Relaxed structures from a DFT study of Mg on Si's site next to interstitial H in SiC (P63mc); 4H polytype, on the quasi-cubic site of Si

They can include metastable forms, forms that only their symmetry keeps from distorting, and reference structures, such as a clean host or a free molecule. Many lattices were held, and may come from another functional. Learned potentials proposed many of the starting structures, and made any amorphous part.

A supercell with the defect (80 C, 1 H, 1 Mg and 79 Si atoms, net moment 1 μB), relaxed in HSE06:
161
Lattice="-6.1558 10.6622 0 7.6948 -2.6655 -10.0772 -12.3116 -5.3311 0" pbc="T T T"
Si -7.678 -2.667 -10.072
Si -9.19 -0.024 -10.071
Si -3.077 -0.006 -10.076
Si -1.544 2.649 -10.074
Si -0.037 5.298 -10.068
H -11.254 2.942 -8.958
C -6.152 -5.33 -8.183
C -3.078 -5.331 -8.185
C -7.693 -2.659 -8.187
C -4.618 -2.666 -8.19
C -1.539 -2.659 -8.184
C 1.533 -2.664 -8.187
C 4.614 -2.667 -8.186
C -9.233 0.005 -8.193
C -6.156 0.003 -8.191
C -3.077 -0.001 -8.185
C 0.002 0.003 -8.188
C 3.08 0.001 -8.188
C -7.69 2.673 -8.198
C -4.612 2.666 -8.186
C -1.539 2.662 -8.183
C 1.54 2.669 -8.188
C -6.155 5.332 -8.19
C -3.079 5.331 -8.191
C -0.005 5.336 -8.182
C -10.818 2.687 -8.002
Si -6.158 -3.552 -7.557
Si -3.078 -3.552 -7.563
Si -0.003 -3.555 -7.562
Si -7.692 -0.885 -7.556
Si -4.619 -0.89 -7.561
Si -1.536 -0.885 -7.554
Si 1.538 -0.886 -7.559
Si 4.62 -0.89 -7.558
Si -9.223 1.784 -7.574
Si -6.155 1.78 -7.561
Si -3.08 1.775 -7.554
Si 0.001 1.775 -7.555
Si 3.08 1.778 -7.561
Si -7.695 4.447 -7.56
Si -4.619 4.442 -7.56
Si -1.545 4.438 -7.557
Si 1.536 4.447 -7.561
Si -3.083 7.109 -7.564
Si -4.615 -6.171 -7.488
Si -0.047 7.09 -7.484
C -7.687 -6.225 -5.665
C -9.233 -3.553 -5.668
C -6.162 -3.551 -5.661
C -3.086 -3.554 -5.669
C -10.776 -0.88 -5.67
C -7.7 -0.884 -5.663
C -4.625 -0.89 -5.669
C -1.537 -0.885 -5.656
C 1.539 -0.887 -5.661
C -9.241 1.785 -5.673
C -6.159 1.779 -5.664
C -3.081 1.775 -5.662
C 0.001 1.775 -5.656
C -7.697 4.446 -5.661
C -4.618 4.442 -5.663
C -1.541 4.441 -5.665
C -6.159 7.107 -5.667
C -3.077 7.104 -5.67
C -12.332 1.765 -5.615
C -10.773 4.464 -5.618
Si -9.222 -5.333 -5.053
Si -10.769 -2.656 -5.051
Si -1.548 -2.669 -5.058
Si -4.611 7.992 -5.06
Si -6.16 -5.322 -5.023
Si -7.698 -2.661 -5.038
Si -4.622 -2.664 -5.041
Si -9.237 0.008 -5.043
Si -6.159 0.003 -5.041
Si -3.086 -0.003 -5.047
Si 0.004 0.001 -5.021
Si -10.778 2.67 -5.03
Si -7.697 2.67 -5.042
Si -4.618 2.665 -5.039
Si -1.541 2.667 -5.045
Si -9.228 5.34 -5.024
Si -6.156 5.331 -5.042
Si -3.078 5.33 -5.043
Si -0.005 5.322 -5.022
Si -1.548 7.997 -5.024
C -9.206 -5.34 -3.177
C -4.621 -2.669 -3.151
C -10.767 -2.645 -3.175
C -9.234 0.007 -3.154
C -6.162 0 -3.152
C -3.095 -0.01 -3.169
C -7.694 2.667 -3.151
C -1.538 2.673 -3.166
C -3.072 5.327 -3.154
C -7.715 7.98 -3.178
C -4.596 7.981 -3.178
C -7.696 -2.665 -3.148
C -12.311 -0.008 -3.139
C 0.01 0 -3.096
C -13.85 2.664 -3.141
C -10.772 2.663 -3.144
C -4.616 2.663 -3.147
C -12.307 5.331 -3.141
C -9.23 5.328 -3.141
C -6.153 5.33 -3.149
Si -6.157 8.818 -2.586
Si -10.694 -4.404 -2.537
Si -7.682 -4.442 -2.513
Si -12.308 -1.785 -2.519
Si -9.23 -1.766 -2.515
Si -6.157 -1.776 -2.519
Si -3.083 -1.778 -2.529
Si -13.847 0.885 -2.517
Si -10.772 0.887 -2.516
Si -7.696 0.892 -2.52
Si -4.625 0.885 -2.517
Si -1.59 0.908 -2.527
Si -15.383 3.557 -2.527
Si -12.308 3.555 -2.515
Si -9.232 3.551 -2.516
Si -6.154 3.553 -2.52
Si -3.075 3.553 -2.519
Si -10.768 6.218 -2.515
Si -7.695 6.211 -2.519
Si -4.608 6.211 -2.53
C -10.54 -4.324 -0.714
C -1.706 0.966 -0.687
C -6.155 8.571 -0.732
C -12.305 -1.785 -0.625
C -6.153 -1.773 -0.624
C -9.214 -1.737 -0.619
C -13.844 0.889 -0.622
C -10.774 0.888 -0.621
C -7.7 0.902 -0.624
C -4.652 0.885 -0.62
C -9.235 3.546 -0.621
C -15.377 3.561 -0.63
C -12.302 3.555 -0.62
C -6.154 3.556 -0.624
C -3.084 3.569 -0.622
C -13.791 6.22 -0.621
C -10.754 6.219 -0.621
C -7.705 6.189 -0.621
C -4.604 6.196 -0.632
C -9.237 8.885 -0.631
Mg 0.084 -0.041 -0.502
Si -10.743 -2.661 -0.013
Si -7.69 -2.663 -0.006
Si -12.308 -0.009 -0.004
Si -9.228 0.016 0
Si -6.173 0.002 -0.002
Si -3.1 0.01 -0.011
Si -13.841 2.667 -0.004
Si -7.693 2.668 -0.002
Si -4.618 2.662 -0.003
Si -1.537 2.661 -0.005
Si -12.286 5.331 0.001
Si -6.155 5.326 0
Si -15.346 5.359 -0.02
Si -10.776 7.995 -0.004
